Relaxed point defects in TaCu5Ba4Sm2O14 (P4/mbm)

Each is one defect in a periodic cell, named by the atoms that it adds and removes. Nearby atoms may have rearranged, and its site needn't be the most stable one. Unless it was free, the lattice is the bulk crystal's, which may come from another functional.

One interstitial O atom (Ba16Cu20O57Sm8Ta4), relaxed in r2SCAN with the lattice free:
105
Lattice="5.5088 -5.5088 0 -11.0341 -0.0164 0 27.5851 0.0409 -23.9695" pbc="T T T"
O 22.063 -5.482 -22.008
O 19.307 -2.728 -22.009
O 24.82 -2.725 -22.008
O 22.065 0.031 -22.009
Ba 16.546 -2.734 -21.565
Ba 22.063 -2.726 -21.558
Ba 13.792 0.02 -21.564
Ba 19.309 0.028 -21.557
Cu 22.061 -5.483 -19.543
Cu 19.306 -2.729 -19.545
Cu 24.821 -2.724 -19.543
Cu 22.066 0.031 -19.545
O 17.92 -4.108 -19.398
O 20.68 -4.11 -19.382
O 23.437 -4.1 -19.371
O 26.195 -4.104 -19.382
O 15.173 -1.361 -19.401
O 20.69 -1.352 -19.38
O 17.932 -1.349 -19.382
O 23.447 -1.342 -19.382
Sm 16.547 -2.735 -17.912
Sm 22.062 -2.725 -17.887
Sm 13.792 0.021 -17.911
Sm 19.311 0.027 -17.887
O 12.408 -4.122 -16.378
O 15.167 -4.113 -16.411
O 17.925 -4.113 -16.422
O 20.684 -4.107 -16.411
O 9.651 -1.364 -16.415
O 12.411 -1.363 -16.411
O 15.168 -1.356 -16.44
O 17.925 -1.355 -16.411
Cu 13.791 -2.735 -16.236
Cu 19.31 -2.725 -16.232
Cu 11.029 0.011 -16.232
Cu 16.547 0.021 -16.236
Ba 19.283 -5.471 -14.289
Ba 16.564 -2.752 -14.289
Ba 13.76 -5.473 -14.207
Ba 11.054 -2.767 -14.207
O 8.291 -2.727 -13.785
O 13.896 -2.63 -13.786
O 5.408 -0.101 -13.786
O 11.014 -0.004 -13.785
Cu 11.082 -5.445 -11.993
O 12.407 -4.12 -11.993
Cu 13.732 -2.795 -11.993
Cu 8.277 -2.742 -11.993
Cu 11.029 0.01 -11.993
O 8.291 -2.727 -10.2
O 13.896 -2.63 -10.199
O 5.408 -0.101 -10.199
O 11.014 -0.004 -10.2
Ba 13.76 -5.473 -9.778
Ba 11.054 -2.767 -9.778
Ba 8.249 -5.488 -9.696
Ba 5.53 -2.768 -9.697
Cu 8.276 -2.742 -7.753
Cu -0.005 -0.006 -7.753
Cu 2.757 -2.752 -7.749
Cu 5.513 0.004 -7.749
O 4.133 -4.129 -7.574
O 6.891 -4.13 -7.563
O 9.65 -4.124 -7.574
O 12.408 -4.122 -7.607
O 1.377 -1.379 -7.574
O 6.891 -1.371 -7.574
O 9.651 -1.364 -7.57
O 4.134 -1.372 -7.545
Sm -0.006 -2.757 -6.099
Sm 5.513 -2.751 -6.074
Sm -2.757 -0.006 -6.099
Sm 2.757 0.004 -6.074
O -1.388 -4.143 -4.603
O 1.369 -4.133 -4.614
O 4.127 -4.137 -4.603
O 6.886 -4.124 -4.587
O -4.136 -1.381 -4.603
O -1.378 -1.385 -4.605
O 1.379 -1.375 -4.603
O 4.139 -1.377 -4.584
Cu -0.007 -5.516 -4.442
Cu -2.762 -2.762 -4.44
Cu 2.753 -2.756 -4.442
Cu -0.002 -0.002 -4.44
Ba -0.005 -2.759 -2.428
Ba 5.512 -2.75 -2.42
Ba -2.759 -0.005 -2.428
Ba 2.758 0.003 -2.421
O -0.006 -5.515 -1.977
O -2.761 -2.761 -1.977
O 2.752 -2.758 -1.977
O -0.003 -0.002 -1.977
O -3.87 -4.418 -0.011
O 1.647 -4.41 -0.005
O -6.627 -3.873 -0.007
O -1.11 -3.864 -0.008
Ta -2.763 -2.763 -0.008
Ta 2.754 -2.755 -0.008
O -4.416 -1.662 -0.007
O 1.101 -1.654 -0.008
O -7.172 -1.117 -0.011
O -1.655 -1.108 -0.004
Ta -5.517 -0.008 -0.008
Ta 0 0 -0.008
